Relaxed surfaces of ScNi4P3 (Amm2)

Miller indices refer to the conventional cell with roughly a = 3.5 Å, b = 10.6 Å, c = 5.6 Å. A slab's termination, or an adsorbate's site, needn't be the most stable one. Unless it was free, the lattice is the bulk crystal's, which may come from another functional.

A (001) slab (12 Ni, 9 P and 3 Sc atoms), relaxed in r2SCAN with the first 8 atoms held:
24
Lattice="3.4665 0 0 0 10.4918 0 0 0 22.2237" pbc="T T F"
Ni 1.733 3.134 10.217
Ni 1.733 7.358 10.217
Sc 1.733 0 11.144
P 1.733 5.246 11.167
P 0 1.912 11.418
P 0 8.579 11.418
Ni 0 3.996 12.006
Ni 0 6.496 12.006
Ni 1.733 2.164 7.84
Ni 1.733 8.328 7.84
P 0 3.306 8.319
P 0 7.186 8.319
P 1.733 0 8.444
Sc 1.733 5.246 8.392
Ni 0 1.248 9.274
Ni 0 9.244 9.274
Ni 1.733 2.588 12.837
Ni 1.733 7.904 12.837
Ni 0 1.167 13.609
Ni 0 9.324 13.609
Sc 1.733 5.246 13.932
P 1.733 0 14.18
P 0 3.267 14.199
P 0 7.225 14.199

A (001) slab (12 Ni, 9 P and 3 Sc atoms), relaxed in r2SCAN with the first 12 atoms held:
24
Lattice="3.4665 0 0 0 10.4918 0 0 0 22.2237" pbc="T T F"
Ni 1.733 2.164 6.59
Ni 1.733 8.328 6.59
P 0 3.306 7.069
Sc 1.733 5.246 7.142
P 0 7.186 7.069
P 1.733 0 7.194
Ni 0 1.248 8.024
Ni 0 9.244 8.024
Ni 1.733 3.134 8.967
Ni 1.733 7.358 8.967
Sc 1.733 0 9.894
P 1.733 5.246 9.917
P 0 1.984 10.131
P 0 8.508 10.131
Ni 0 4.073 10.709
Ni 0 6.419 10.709
Ni 1.733 2.639 11.548
Ni 1.733 7.853 11.548
Ni 0 1.171 12.272
Ni 0 9.321 12.272
Sc 1.733 5.246 12.684
P 1.733 0 12.87
P 0 3.265 12.913
P 0 7.227 12.913

A (001) slab (12 Ni, 9 P and 3 Sc atoms), relaxed in r2SCAN with the first 14 atoms held:
24
Lattice="3.4665 0 0 0 10.4918 0 0 0 22.2237" pbc="T T F"
P 1.733 0 6.793
P 0 3.267 6.775
P 0 7.225 6.775
Sc 1.733 5.246 7.042
Ni 0 1.167 7.365
Ni 0 9.324 7.365
Ni 1.733 2.588 8.137
Ni 1.733 7.904 8.137
Ni 0 3.996 8.967
Ni 0 6.496 8.967
P 0 1.912 9.555
P 0 8.579 9.555
Sc 1.733 0 9.829
P 1.733 5.246 9.807
Ni 1.733 3.141 10.726
Ni 1.733 7.35 10.726
Ni 0 1.248 11.695
Ni 0 9.244 11.695
P 1.733 0 12.527
P 0 3.309 12.642
Sc 1.733 5.246 12.575
P 0 7.183 12.642
Ni 1.733 2.17 13.12
Ni 1.733 8.322 13.12

A (001) slab with H added as an adsorbate (1 H, 24 Ni, 18 P and 6 Sc atoms), relaxed in r2SCAN with the first 24 atoms held:
49
Lattice="6.933 0 0 0 10.4918 0 0 0 22.2237" pbc="T T F"
Ni 1.733 2.164 6.59
Ni 5.2 2.164 6.59
Ni 1.733 8.328 6.59
Ni 5.2 8.328 6.59
P 0 3.306 7.069
P 3.467 3.306 7.069
Sc 1.733 5.246 7.142
Sc 5.2 5.246 7.142
P 0 7.186 7.069
P 3.467 7.186 7.069
P 1.733 0 7.194
P 5.2 0 7.194
Ni 0 1.248 8.024
Ni 3.467 1.248 8.024
Ni 0 9.244 8.024
Ni 3.467 9.244 8.024
Ni 1.733 3.134 8.967
Ni 5.2 3.134 8.967
Ni 1.733 7.358 8.967
Ni 5.2 7.358 8.967
Sc 1.733 0 9.894
Sc 5.2 0 9.894
P 1.733 5.246 9.917
P 5.2 5.246 9.917
P 0.002 1.99 10.128
P 3.464 1.99 10.128
P 0.02 8.524 10.155
P 3.446 8.524 10.155
Ni 0.062 4.07 10.727
Ni 3.404 4.07 10.727
Ni 3.527 6.431 10.717
Ni 6.873 6.431 10.717
Ni 5.2 2.738 11.496
Ni 1.733 7.773 11.511
Ni 5.2 8.075 11.606
Ni 1.733 2.51 11.703
Ni 3.645 1.148 12.25
Ni 6.754 1.148 12.25
Ni 0.214 9.33 12.446
Ni 3.253 9.33 12.446
Sc 1.733 5.222 12.683
Sc 5.2 5.267 12.688
P 5.2 10.192 12.734
P 3.511 3.256 12.93
P 6.888 3.256 12.93
P 0.01 7.215 12.921
P 3.456 7.215 12.921
P 1.733 0.359 12.964
H 1.733 0.644 14.352

A (001) slab with H added as an adsorbate (1 H, 24 Ni, 18 P and 6 Sc atoms), relaxed in r2SCAN with the first 28 atoms held:
49
Lattice="6.933 0 0 0 10.4918 0 0 0 22.2237" pbc="T T F"
P 1.733 0 6.793
P 5.2 0 6.793
P 0 3.267 6.775
P 3.467 3.267 6.775
P 0 7.225 6.775
P 3.467 7.225 6.775
Sc 1.733 5.246 7.042
Sc 5.2 5.246 7.042
Ni 0 1.167 7.365
Ni 3.467 1.167 7.365
Ni 0 9.324 7.365
Ni 3.467 9.324 7.365
Ni 1.733 2.588 8.137
Ni 5.2 2.588 8.137
Ni 1.733 7.904 8.137
Ni 5.2 7.904 8.137
Ni 0 3.996 8.967
Ni 3.467 3.996 8.967
Ni 0 6.496 8.967
Ni 3.467 6.496 8.967
P 0 1.912 9.555
P 3.467 1.912 9.555
P 0 8.579 9.555
P 3.467 8.579 9.555
Sc 1.733 0 9.829
Sc 5.2 0 9.829
P 1.733 5.246 9.807
P 5.2 5.246 9.807
Ni 5.202 3.166 10.715
Ni 5.182 7.363 10.711
Ni 1.733 3.189 10.77
Ni 1.744 7.32 10.767
Ni 0.066 1.239 11.7
Ni 3.406 1.246 11.692
Ni 0.013 9.241 11.705
Ni 3.464 9.262 11.688
P 3.515 3.332 12.45
P 6.895 3.321 12.473
P 5.204 10.487 12.536
P 1.74 0.019 12.573
Sc 5.214 5.285 12.56
P 3.447 7.181 12.602
Sc 1.736 5.226 12.709
P 0.033 7.193 12.716
Ni 5.199 2.164 13.044
Ni 5.191 8.301 13.094
Ni 1.744 2.342 13.208
Ni 1.758 8.344 13.161
H 1.735 3.405 14.281

A (001) slab (24 Ni, 18 P and 6 Sc atoms), relaxed in r2SCAN with the first 24 atoms held:
48
Lattice="6.933 0 0 0 10.4918 0 0 0 22.2237" pbc="T T F"
Ni 1.733 2.164 6.59
Ni 5.2 2.164 6.59
Ni 1.733 8.328 6.59
Ni 5.2 8.328 6.59
P 0 3.306 7.069
P 3.467 3.306 7.069
Sc 1.733 5.246 7.142
Sc 5.2 5.246 7.142
P 0 7.186 7.069
P 3.467 7.186 7.069
P 1.733 0 7.194
P 5.2 0 7.194
Ni 0 1.248 8.024
Ni 3.467 1.248 8.024
Ni 0 9.244 8.024
Ni 3.467 9.244 8.024
Ni 1.733 3.134 8.967
Ni 5.2 3.134 8.967
Ni 1.733 7.358 8.967
Ni 5.2 7.358 8.967
Sc 1.733 0 9.894
Sc 5.2 0 9.894
P 1.733 5.246 9.917
P 5.2 5.246 9.917
P 3.475 1.981 10.139
P 6.924 1.981 10.139
P 0.009 8.511 10.139
P 3.457 8.511 10.139
Ni 0.047 4.071 10.71
Ni 3.42 4.071 10.71
Ni 3.513 6.422 10.711
Ni 6.886 6.422 10.711
Ni 5.2 2.726 11.512
Ni 1.733 7.767 11.512
Ni 1.733 2.504 11.589
Ni 5.2 7.989 11.589
Ni 3.621 1.167 12.312
Ni 6.779 1.167 12.312
Ni 0.155 9.325 12.313
Ni 3.312 9.325 12.313
Sc 1.733 5.226 12.68
Sc 5.2 5.267 12.681
P 1.733 0.266 12.823
P 5.2 10.227 12.822
P 3.482 3.27 12.912
P 6.918 3.27 12.912
P 0.015 7.223 12.912
P 3.451 7.223 12.912

A (001) slab with CO added as an adsorbate (1 C, 24 Ni, 1 O, 18 P and 6 Sc atoms), relaxed in r2SCAN with the first 28 atoms held:
50
Lattice="6.933 0 0 0 10.4918 0 0 0 22.2237" pbc="T T F"
P 1.733 0 6.793
P 5.2 0 6.793
P 0 3.267 6.775
P 3.467 3.267 6.775
P 0 7.225 6.775
P 3.467 7.225 6.775
Sc 1.733 5.246 7.042
Sc 5.2 5.246 7.042
Ni 0 1.167 7.365
Ni 3.467 1.167 7.365
Ni 0 9.324 7.365
Ni 3.467 9.324 7.365
Ni 1.733 2.588 8.137
Ni 5.2 2.588 8.137
Ni 1.733 7.904 8.137
Ni 5.2 7.904 8.137
Ni 0 3.996 8.967
Ni 3.467 3.996 8.967
Ni 0 6.496 8.967
Ni 3.467 6.496 8.967
P 0 1.912 9.555
P 3.467 1.912 9.555
P 0 8.579 9.555
P 3.467 8.579 9.555
Sc 1.733 0 9.829
Sc 5.2 0 9.829
P 1.733 5.246 9.807
P 5.2 5.246 9.807
Ni 5.199 3.179 10.728
Ni 1.741 7.357 10.725
Ni 5.191 7.356 10.733
Ni 1.733 3.166 10.835
Ni 0.048 1.25 11.683
Ni 3.423 1.254 11.679
Ni -0.001 9.251 11.707
Ni 3.473 9.261 11.7
P 5.202 0.024 12.535
P 0 3.326 12.533
P 3.474 3.329 12.526
P 1.736 10.472 12.535
Sc 1.735 5.282 12.584
Sc 5.206 5.26 12.582
P 3.477 7.188 12.623
P 6.93 7.193 12.672
Ni 5.202 2.186 13.043
Ni 1.744 8.322 13.115
Ni 5.196 8.337 13.126
Ni 1.738 2.146 13.298
C 1.745 2.17 15.056
O 1.748 2.195 16.199

A (001) slab with CO added as an adsorbate (1 C, 24 Ni, 1 O, 18 P and 6 Sc atoms), relaxed in r2SCAN with the first 28 atoms held:
50
Lattice="6.933 0 0 0 10.4918 0 0 0 22.2237" pbc="T T F"
P 1.733 0 6.793
P 5.2 0 6.793
P 0 3.267 6.775
P 3.467 3.267 6.775
P 0 7.225 6.775
P 3.467 7.225 6.775
Sc 1.733 5.246 7.042
Sc 5.2 5.246 7.042
Ni 0 1.167 7.365
Ni 3.467 1.167 7.365
Ni 0 9.324 7.365
Ni 3.467 9.324 7.365
Ni 1.733 2.588 8.137
Ni 5.2 2.588 8.137
Ni 1.733 7.904 8.137
Ni 5.2 7.904 8.137
Ni 0 3.996 8.967
Ni 3.467 3.996 8.967
Ni 0 6.496 8.967
Ni 3.467 6.496 8.967
P 0 1.912 9.555
P 3.467 1.912 9.555
P 0 8.579 9.555
P 3.467 8.579 9.555
Sc 1.733 0 9.829
Sc 5.2 0 9.829
P 1.733 5.246 9.807
P 5.2 5.246 9.807
Ni 5.201 3.19 10.718
Ni 5.195 7.357 10.72
Ni 1.732 3.212 10.824
Ni 1.735 7.314 10.766
Ni 0.062 1.245 11.69
Ni 3.405 1.247 11.688
Ni 0.005 9.255 11.701
Ni 3.462 9.26 11.697
P 3.505 3.343 12.408
P 6.895 3.341 12.414
P 5.2 0.012 12.539
P 1.734 0.001 12.565
Sc 5.201 5.289 12.572
P 3.449 7.19 12.634
P 0.018 7.192 12.657
Sc 1.733 5.259 12.784
Ni 5.199 2.183 13.025
Ni 1.737 8.348 13.144
Ni 5.197 8.319 13.1
Ni 1.734 2.244 13.277
C 1.738 3.309 14.659
O 1.738 4.387 15.13

A (001) slab (24 Ni, 18 P and 6 Sc atoms), relaxed in HSE06+D4 with the first 28 atoms held:
48
Lattice="6.933 0 0 0 10.4918 0 0 0 22.2237" pbc="T T F"
P 1.733 0 6.793
P 5.2 0 6.793
P 0 3.267 6.775
P 3.467 3.267 6.775
P 0 7.225 6.775
P 3.467 7.225 6.775
Sc 1.733 5.246 7.042
Sc 5.2 5.246 7.042
Ni 0 1.167 7.365
Ni 3.467 1.167 7.365
Ni 0 9.324 7.365
Ni 3.467 9.324 7.365
Ni 1.733 2.588 8.137
Ni 5.2 2.588 8.137
Ni 1.733 7.904 8.137
Ni 5.2 7.904 8.137
Ni 0 3.996 8.967
Ni 3.467 3.996 8.967
Ni 0 6.496 8.967
Ni 3.467 6.496 8.967
P 0 1.912 9.555
P 3.467 1.912 9.555
P 0 8.579 9.555
P 3.467 8.579 9.555
Sc 1.733 0 9.829
Sc 5.2 0 9.829
P 1.733 5.246 9.807
P 5.2 5.246 9.807
Ni 1.733 3.136 10.717
Ni 5.2 3.136 10.717
Ni 1.733 7.355 10.717
Ni 5.2 7.355 10.717
Ni 0 1.239 11.666
Ni 3.467 1.239 11.666
Ni 0 9.253 11.666
Ni 3.467 9.253 11.666
P 1.733 0 12.483
P 5.2 0 12.483
P 0 3.308 12.516
P 3.467 3.308 12.516
Sc 1.733 5.246 12.527
Sc 5.2 5.246 12.527
P 0 7.184 12.516
P 3.467 7.184 12.516
Ni 1.733 2.168 13.077
Ni 5.2 2.168 13.077
Ni 1.733 8.324 13.077
Ni 5.2 8.324 13.077

A (001) slab with CO added as an adsorbate (1 C, 24 Ni, 1 O, 18 P and 6 Sc atoms), relaxed in HSE06+D4 with the first 28 atoms held:
50
Lattice="6.933 0 0 0 10.4918 0 0 0 22.2237" pbc="T T F"
P 1.733 0 6.793
P 5.2 0 6.793
P 0 3.267 6.775
P 3.467 3.267 6.775
P 0 7.225 6.775
P 3.467 7.225 6.775
Sc 1.733 5.246 7.042
Sc 5.2 5.246 7.042
Ni 0 1.167 7.365
Ni 3.467 1.167 7.365
Ni 0 9.324 7.365
Ni 3.467 9.324 7.365
Ni 1.733 2.588 8.137
Ni 5.2 2.588 8.137
Ni 1.733 7.904 8.137
Ni 5.2 7.904 8.137
Ni 0 3.996 8.967
Ni 3.467 3.996 8.967
Ni 0 6.496 8.967
Ni 3.467 6.496 8.967
P 0 1.912 9.555
P 3.467 1.912 9.555
P 0 8.579 9.555
P 3.467 8.579 9.555
Sc 1.733 0 9.829
Sc 5.2 0 9.829
P 1.733 5.246 9.807
P 5.2 5.246 9.807
Ni 5.199 3.172 10.708
Ni 1.735 7.354 10.719
Ni 5.198 7.355 10.715
Ni 1.733 3.155 10.791
Ni 0.04 1.242 11.642
Ni 3.427 1.243 11.641
Ni 0 9.265 11.675
Ni 3.467 9.267 11.673
P 3.476 3.323 12.419
P 6.924 3.323 12.421
P 5.2 0.021 12.49
Sc 1.733 5.27 12.542
Sc 5.201 5.258 12.537
P 0.001 7.19 12.521
P 3.466 7.188 12.512
P 1.734 10.463 12.504
Ni 5.2 2.187 12.997
Ni 1.735 8.316 13.08
Ni 5.199 8.32 13.071
Ni 1.734 2.142 13.222
C 1.736 2.207 14.974
O 1.737 2.229 16.11
